Relaxed surfaces of NaAlSe2O8 (C2/m)

Miller indices refer to the conventional cell with roughly a = 8.2 Å, b = 5.2 Å, c = 7.2 Å, beta = 90.8°. A slab's termination, or an adsorbate's site, needn't be the most stable one. Unless it was free, the lattice is the bulk crystal's, which may come from another functional.

A (001) slab (4 Al, 4 Na, 32 O and 8 Se atoms), relaxed in r2SCAN:
48
Lattice="4.8302 0 0 1.0048 8.8708 0 0 0 28.9555" pbc="T T F"
Na 0.035 0.129 7.707
O 4.819 2.601 7.817
O 3.01 7.759 7.957
Se 0.578 2.672 9.316
O 2.045 3.417 9.372
Se 3.521 7.227 9.4
O 3.588 5.585 9.459
O 5.079 7.801 9.569
O 0.823 1.076 9.742
O 4.467 3.316 10.495
O 2.662 7.717 10.709
Al 2.963 4.334 10.775
Al 1.138 8.732 11.026
O 1.452 5.343 11.108
O 3.431 0.875 11.236
O 2.335 3.107 12.141
O 3.884 5.257 12.24
O 5.36 7.504 12.344
O 1.026 0.781 12.434
Se 5.431 5.842 12.424
Se 2.53 1.492 12.463
O 3.13 1.312 13.94
O 1.152 5.417 13.872
Na 3.208 4.171 14.389
Na 1.229 8.797 14.567
O 5.132 2.785 15.016
O 3.285 7.551 15.084
Se 0.902 2.605 16.492
O 2.406 3.317 16.522
Se 3.836 7.126 16.532
O 3.907 5.464 16.611
O 5.383 7.711 16.716
O 1.096 0.99 16.814
O 4.831 3.222 17.719
O 2.985 7.625 17.847
Al 3.299 4.236 17.93
O 1.774 5.251 18.246
Al 1.474 8.634 18.181
O 3.795 0.781 18.46
O 2.608 3.021 19.213
O 4.188 5.167 19.386
O 0.848 7.383 19.496
O 1.387 0.68 19.584
Se 2.854 1.425 19.64
Se 0.916 5.741 19.555
O 1.427 5.209 20.999
O 3.443 1.496 21.138
Na 3.397 3.968 21.249

A (001) slab (2 Al, 2 Na, 16 O and 4 Se atoms), relaxed in r2SCAN with the first 9 atoms held:
24
Lattice="4.8302 0 0 1.9127 4.4354 0 0 0 28.4295" pbc="T T F"
O 4.397 1.289 12.33
O 2.925 3.527 12.33
Se 4.474 2.943 12.485
O 5.018 3.301 13.952
Na 0.257 0.169 14.478
O 2.239 1.473 15.004
Se 2.783 1.831 16.47
O 4.333 1.247 16.626
O 2.86 3.485 16.626
Na 0.1 0.066 7.656
O 2.026 1.333 7.86
Se 2.528 1.663 9.398
O 4.085 1.068 9.533
O 2.599 3.328 9.533
O 1.644 1.082 10.646
Al 0.11 0.073 11.02
O 5.321 3.5 11.167
O 1.901 1.251 17.711
Al 0.377 0.248 18.101
O 5.596 3.681 18.278
O 4.623 1.476 19.367
O 3.186 3.66 19.367
Se 4.738 3.117 19.589
O 5.306 3.49 21.03

A (10-1) slab (4 Al, 4 Na, 32 O and 8 Se atoms), relaxed in r2SCAN with the first 16 atoms held:
48
Lattice="5.3089 0 0 0 10.9616 0 0 0 25.0585" pbc="T T F"
Se 2.654 10.45 10.802
Na 2.654 3.085 11.228
Al 0 8.565 11.228
Se 2.654 6.68 11.655
O 1.315 7.525 12.163
O 3.994 7.525 12.163
O 2.654 5.237 12.356
O 2.654 10.418 12.445
O 0 9.798 12.614
O 0 4.017 12.703
O 1.339 1.729 12.895
O 3.969 1.729 12.895
Se 0 2.573 13.404
Al 2.654 0.688 13.83
Na 0 6.169 13.83
Se 0 9.765 14.257
O 0 3.496 7.11
O 0 8.84 7.574
O 1.342 6.51 7.662
O 3.967 6.51 7.662
Se 0 7.351 8.173
Na 0 0 8.712
Se 0 3.579 8.707
Al 2.654 5.606 8.65
O 1.378 4.393 9.284
O 3.931 4.393 9.284
O 0 2.177 9.524
O 0 7.324 9.833
O 2.654 6.759 10.022
O 2.654 0.925 10.086
O 1.315 9.608 10.293
O 3.994 9.608 10.293
O 1.339 10.607 14.765
O 3.97 10.607 14.765
O 0 2.495 15.036
O 0 8.329 14.973
O 2.654 1.93 15.225
O 2.654 7.077 15.535
O 1.276 4.86 15.774
O 4.033 4.86 15.774
Na 2.654 9.254 16.347
Al 0 3.648 16.408
Se 2.654 5.675 16.352
Se 2.654 1.902 16.885
O 1.313 2.744 17.397
O 3.996 2.744 17.397
O 2.654 0.414 17.485
O 2.654 5.758 17.949
